Relaxed point defects in ZrSi (Cmcm)

Each is one defect in a periodic cell, named by the atoms that it adds and removes. Nearby atoms may have rearranged, and its site needn't be the most stable one. Unless it was free, the lattice is the bulk crystal's, which may come from another functional.

Ti in place of one Si atom (Si23TiZr24, net moment 0.8 μB), relaxed in r2SCAN:
48
Lattice="0 -9.9454 0 5.6522 4.9727 -7.5213 5.6522 -4.9727 7.5213" pbc="T T T"
Zr 5.652 -3.629 -6.581
Ti 5.652 -0.884 -6.581
Zr 5.652 -6.402 -4.694
Si 3.761 -4.21 -4.7
Si 7.543 -4.21 -4.7
Si 5.652 0.761 -4.696
Zr 3.734 -1.438 -4.635
Zr 7.571 -1.438 -4.635
Si 3.777 -5.744 -2.831
Si 7.527 -5.744 -2.831
Zr 5.652 -3.521 -2.82
Si 5.652 -0.754 -2.807
Zr 3.768 1.457 -2.811
Zr 7.537 1.457 -2.811
Zr 1.918 -6.41 -1.006
Zr 9.386 -6.41 -1.006
Si 1.891 -9.183 -0.941
Si 5.652 -9.166 -0.932
Si 9.414 -9.183 -0.941
Zr 5.652 -6.4 -0.926
Si 3.764 -4.195 -0.946
Si 7.541 -4.195 -0.946
Zr 3.773 -1.44 -0.935
Zr 7.531 -1.44 -0.935
Zr 3.765 -8.503 0.94
Zr 7.54 -8.503 0.94
Si 3.729 -5.734 0.94
Si 7.575 -5.734 0.94
Zr 1.874 -3.514 0.94
Zr 5.652 -3.531 0.94
Zr 9.431 -3.514 0.94
Si 1.895 -0.784 0.94
Si 5.652 -0.772 0.94
Si 9.409 -0.784 0.94
Zr 3.773 -11.385 2.816
Zr 7.531 -11.385 2.816
Si 5.652 -9.166 2.812
Zr 5.652 -6.4 2.806
Si 3.764 -4.195 2.826
Si 7.541 -4.195 2.826
Si 5.652 -10.699 4.687
Zr 3.768 -8.488 4.691
Zr 7.537 -8.488 4.691
Si 3.777 -5.744 4.711
Si 7.527 -5.744 4.711
Zr 5.652 -3.521 4.7
Si 5.652 -9.184 6.576
Zr 5.652 -6.402 6.575
